Relaxed structures: C2/c ZnSiO3(110) on I41/a HfGeO4(001)

2 cells of ZnSiO3(110) on 3 of HfGeO4(001), with [1-10] along [110]; the film is strained by +4.9% and −1.1% in the plane and −0.8% along its normal. The learned potential PET-MAD placed the film on the substrate, for up to three pairs of terminations. DFT then relaxed up to 6 Å on each side of the interface, with the rest of the substrate held and the rest of the film rigid, and the same atoms of each slab alone.

The interface (21 Ge, 21 Hf, 156 O, 24 Si and 24 Zn atoms), relaxed in r2SCAN+rVV10:
246
Lattice="4.8456 4.8456 0 -9.6912 4.8456 0 0 0 50.4" pbc="T T F"
O 1.048 1.24 6.56
O -5.896 3.604 6.56
O -1.05 3.604 6.56
O -3.797 6.085 6.56
O 1.049 6.085 6.56
O -5.896 8.45 6.56
Ge -4.845 4.843 7.279
Ge 0 4.843 7.279
Ge -4.845 9.689 7.279
Hf -2.424 2.421 7.536
Hf 2.422 2.421 7.536
Hf -2.424 7.267 7.536
O -1.242 0.878 8.229
O -3.602 3.966 8.229
O 1.244 3.966 8.229
O -6.088 5.724 8.229
O -1.242 5.724 8.229
O -3.602 8.812 8.229
O 1.32 1.579 9.252
O -6.166 3.266 9.252
O -1.321 3.266 9.252
O -3.525 6.425 9.252
O 1.32 6.425 9.252
O -6.166 8.111 9.252
Ge -4.846 2.422 10.068
Ge 0 2.422 10.068
Hf -7.268 4.844 10.063
Hf -2.423 4.844 10.063
Hf 2.423 4.844 10.063
Ge -4.846 7.268 10.068
O -0.841 1.115 10.919
O -4.003 3.731 10.918
O 0.842 3.731 10.918
O -5.686 5.961 10.919
O -0.841 5.961 10.919
O -4.003 8.576 10.918
O -6.43 3.724 11.833
O -1.584 3.724 11.833
O 3.261 3.724 11.833
O -8.107 5.968 11.833
O -3.261 5.967 11.833
O 1.584 5.968 11.833
Hf 0 0 12.696
Ge -2.423 2.423 12.696
Ge 2.423 2.423 12.696
Hf -4.846 4.846 12.696
Hf 0 4.846 12.696
Ge -2.423 7.268 12.696
O -1.122 1.584 13.559
O -3.724 3.261 13.559
O 1.122 3.261 13.559
O -5.967 6.43 13.559
O -1.122 6.43 13.559
O -3.724 8.107 13.559
O -5.967 4.007 14.446
O -1.122 4.007 14.446
O 3.724 4.007 14.446
O -8.569 5.684 14.446
O -3.724 5.684 14.446
O 1.122 5.684 14.446
Hf -4.846 2.423 15.309
Hf 0 2.423 15.309
Ge -7.268 4.846 15.309
Ge -2.423 4.846 15.309
Ge 2.423 4.846 15.309
Hf -4.846 7.268 15.309
O -1.584 1.301 16.173
O -3.261 3.545 16.173
O 1.584 3.545 16.173
O -6.43 6.147 16.173
O -1.584 6.147 16.173
O -3.261 8.39 16.173
O 0.839 1.301 17.059
O -5.684 3.545 17.059
O -0.839 3.545 17.059
O -4.007 6.147 17.059
O 0.839 6.147 17.059
O -5.684 8.39 17.059
Ge 0 0 17.922
Hf -2.423 2.423 17.922
Hf 2.423 2.423 17.922
Ge -4.846 4.846 17.922
Ge 0 4.846 17.922
Hf -2.423 7.268 17.922
O -1.282 0.848 18.794
O -3.548 4.012 18.782
O 1.304 4.003 18.778
O -6.163 5.677 18.758
O -1.306 5.683 18.772
O -3.547 8.87 18.796
O -6.145 3.277 19.648
O -1.302 3.262 19.686
O 1.314 6.419 19.677
O -3.555 6.458 19.71
O -6.108 8.124 19.675
O 1.327 1.599 19.777
Ge -4.83 2.446 20.489
Hf -7.26 4.825 20.538
Hf -2.439 4.856 20.527
Ge -0.006 2.442 20.579
Hf 2.463 4.83 20.554
Ge -4.864 7.277 20.609
O -5.729 5.925 21.335
O -0.865 6.022 21.342
O -0.809 1.124 21.439
O -3.993 3.72 21.361
O 0.822 3.788 21.371
O -3.985 8.551 21.508
O -6.41 3.712 22.267
O 3.246 3.718 22.275
O -1.55 3.77 22.273
O -3.335 5.979 22.337
O 1.592 5.996 22.354
O -8.19 6.1 22.823
Hf -0.009 4.912 23.015
Ge -2.494 7.313 23.101
Ge -2.397 2.486 23.182
Hf -4.893 4.796 23.151
Hf 4.746 4.878 23.295
Ge 2.54 2.601 23.515
O -5.78 6.39 23.906
O -1.21 6.373 23.939
O -3.594 3.389 24.006
O -1.147 1.681 24.075
O 0.937 3.504 24.142
O -3.448 8.297 24.208
O 3.321 3.906 24.702
O -5.503 4.181 25.24
Zn 0.559 2.293 25.647
O 0.186 0.377 25.764
Zn -7.562 4.503 25.8
Zn -1.554 6.873 25.796
O -2.844 5.202 25.914
Si 3.587 4.577 26.15
Si -4.283 4.522 26.283
O -7.323 6.375 26.25
O -0.122 5.737 26.424
O 2.507 5.686 26.706
Zn -1.451 4.333 26.894
O -3.763 3.158 27.054
Si 1.11 6.369 27.248
O -2.268 7.982 27.217
O -0.017 3.101 27.293
O -4.961 5.625 27.32
O -5.951 8.275 27.298
Si -6.25 6.669 27.402
Si -2.561 7.567 28.746
Si -0.2 2.669 28.847
O 0.921 6.151 28.839
O -2.513 5.922 28.851
O -6.722 6.284 28.905
O -0.264 1.049 28.951
O -1.654 3.419 29.1
O -4.004 8.18 29.178
Zn -5.407 5.077 29.699
Zn 1.984 4.991 29.828
O -6.33 3.274 29.856
O 0.84 3.271 29.943
Si -2.345 4.673 29.905
Si -4.733 9.446 29.9
O -3.806 4.186 30.366
O 3.528 4.088 30.456
Zn -7.157 7.174 30.6
Zn 0.111 7.174 30.6
O -8.556 5.127 31.047
O -1.288 5.127 31.047
O -5.878 5.941 31.493
O 1.39 5.941 31.493
Zn -7.282 3.887 31.937
Zn -0.014 3.887 31.937
O -0.978 2.062 32.173
O -3.401 6.908 32.173
O -5.634 2.927 32.586
O 1.634 2.927 32.586
Si -2.44 1.581 32.666
Si -4.863 6.426 32.666
Zn 0.613 1.164 32.774
Zn -1.81 6.01 32.774
O -3.14 2.867 33.404
O -5.563 7.713 33.404
Si -4.615 3.5 33.733
Si 2.653 3.5 33.733
O -7.868 4.819 33.69
O -0.599 4.819 33.69
O -4.639 5.138 33.668
O 2.629 5.138 33.668
O -0.933 2.667 35.246
O -4.97 2.982 35.225
O 2.298 2.982 35.225
Si -8.222 4.305 35.182
Si -0.954 4.305 35.182
O -3.355 7.513 35.246
O -0.006 0.094 35.512
O -2.429 4.939 35.512
Zn -6.178 6.643 36.143
Zn 1.09 6.643 36.143
Si -0.707 1.38 36.249
Si -3.13 6.225 36.249
O -7.203 4.88 36.33
O 0.065 4.88 36.33
O -4.59 5.739 36.743
O 2.678 5.739 36.743
Zn -5.559 3.912 36.975
Zn 1.709 3.912 36.975
O 0.31 1.865 37.422
O -2.113 6.71 37.422
O -4.28 2.679 37.868
O -6.703 7.525 37.868
Zn -8.107 5.471 38.312
Zn -0.838 5.471 38.312
O -1.803 3.646 38.548
O -4.226 8.492 38.548
Si -3.266 3.183 39.03
Si -5.689 8.028 39.03
O -6.477 4.534 39.055
O 0.791 4.534 39.055
Zn -0.229 2.76 39.154
Zn -2.652 7.606 39.154
O -3.957 4.49 39.723
O 3.311 4.49 39.723
O 0.92 1.536 40.011
O -1.503 6.382 40.011
O -3.061 1.919 40.068
Si -5.402 5.13 40.131
Si 1.867 5.13 40.131
O -5.483 6.765 40.068
Si 0.606 1.242 41.574
Si -1.817 6.088 41.574
O -5.542 4.649 41.683
O 1.727 4.649 41.683
O -1.991 4.474 41.815
O -4.413 9.32 41.815
O -0.755 2.07 41.898
O -3.178 6.916 41.898
Zn -4.3 3.351 42.352
Zn 2.968 3.351 42.352
O -7.853 6.617 42.481
O -0.584 6.617 42.481
Si -1.472 3.235 42.832
Si -3.895 8.081 42.832
Zn -6.665 5.287 43.156
Zn 0.603 5.287 43.156
O -2.89 2.587 43.321
O -5.313 7.433 43.321
O -7.677 3.86 43.848
O -0.409 3.86 43.848

The strained slab of C2/c ZnSiO3(110) alone (72 O, 24 Si and 24 Zn atoms), relaxed in r2SCAN+rVV10:
120
Lattice="4.8456 4.8456 0 -9.6912 4.8456 0 0 0 32" pbc="T T F"
O -5.176 3.912 6.613
O 2.092 3.912 6.612
O -0.272 0.365 7.14
O -2.695 5.21 7.14
Zn 1.069 2.483 7.291
Zn -1.354 7.328 7.291
Si -4.111 4.545 7.621
Si 3.158 4.545 7.62
O -7.424 6.013 7.986
O -0.156 6.013 7.986
Zn -8.562 4.444 8.128
Zn -1.294 4.444 8.128
O -3.571 3.307 8.633
O -4.831 5.699 8.564
O 2.438 5.698 8.564
O -5.994 8.153 8.633
O -0.058 3.13 8.767
O -2.48 7.976 8.767
Si -6.183 6.541 8.883
Si 1.085 6.54 8.883
Si -0.189 2.666 10.325
Si -2.612 7.511 10.325
O -0.118 1.03 10.398
O -2.54 5.876 10.399
O -6.496 6.262 10.448
O 0.772 6.262 10.448
O -1.63 3.313 10.74
O -4.053 8.159 10.74
Zn -5.347 5.037 11.311
Zn 1.921 5.037 11.311
O -6.366 3.262 11.387
O 0.902 3.262 11.387
Si -2.318 4.619 11.443
Si -4.741 9.464 11.443
O -3.778 4.156 11.948
O 3.491 4.156 11.948
Zn -7.153 7.176 12.14
Zn 0.116 7.176 12.14
O -8.552 5.129 12.586
O -1.284 5.129 12.586
O -5.874 5.943 13.033
O 1.394 5.943 13.033
Zn -7.278 3.89 13.477
Zn -0.009 3.889 13.477
O -0.974 2.065 13.713
O -3.397 6.91 13.713
O -5.63 2.929 14.126
O 1.638 2.929 14.126
Si -2.436 1.583 14.206
Si -4.859 6.428 14.206
Zn 0.617 1.167 14.314
Zn -1.805 6.012 14.314
O -3.135 2.869 14.944
O -5.558 7.715 14.944
O -7.864 4.822 15.229
O -0.595 4.822 15.229
O -4.635 5.14 15.208
O 2.634 5.14 15.208
Si -4.611 3.502 15.273
Si 2.657 3.502 15.273
Si -8.218 4.308 16.722
Si -0.95 4.308 16.722
O -0.928 2.669 16.786
O -4.966 2.984 16.765
O 2.302 2.984 16.765
O -3.351 7.515 16.786
O -0.002 0.096 17.052
O -2.425 4.941 17.052
Zn -6.174 6.645 17.683
Zn 1.095 6.645 17.683
Si -0.703 1.382 17.789
Si -3.126 6.228 17.789
O -7.199 4.882 17.869
O 0.069 4.882 17.869
O -4.586 5.742 18.283
O 2.682 5.742 18.283
Zn -5.555 3.914 18.515
Zn 1.714 3.914 18.515
O 0.314 1.867 18.961
O -2.109 6.713 18.961
O -4.276 2.681 19.408
O -6.699 7.527 19.408
Zn -8.103 5.473 19.852
Zn -0.834 5.473 19.852
O -1.799 3.648 20.088
O -4.222 8.494 20.088
Si -3.262 3.185 20.57
O -6.473 4.537 20.595
O 0.795 4.537 20.595
Si -5.685 8.031 20.57
Zn -0.225 2.763 20.694
Zn -2.648 7.608 20.694
O -3.953 4.493 21.263
O 3.315 4.493 21.263
O 0.924 1.539 21.551
O -3.056 1.921 21.608
O -1.499 6.384 21.551
O -5.479 6.767 21.608
Si -5.397 5.133 21.671
Si 1.871 5.133 21.671
Si 0.61 1.245 23.114
Si -1.812 6.09 23.114
O -5.537 4.652 23.223
O 1.731 4.652 23.223
O -0.751 2.072 23.437
O -1.986 4.476 23.354
O -3.173 6.918 23.437
O -4.409 9.322 23.354
Zn -4.296 3.353 23.891
Zn 2.972 3.353 23.891
O -7.848 6.62 24.021
O -0.58 6.62 24.021
Si -1.467 3.237 24.372
Si -3.89 8.083 24.372
Zn -6.661 5.29 24.696
Zn 0.608 5.29 24.696
O -2.886 2.589 24.861
O -5.308 7.435 24.861
O -7.673 3.862 25.388
O -0.405 3.862 25.388
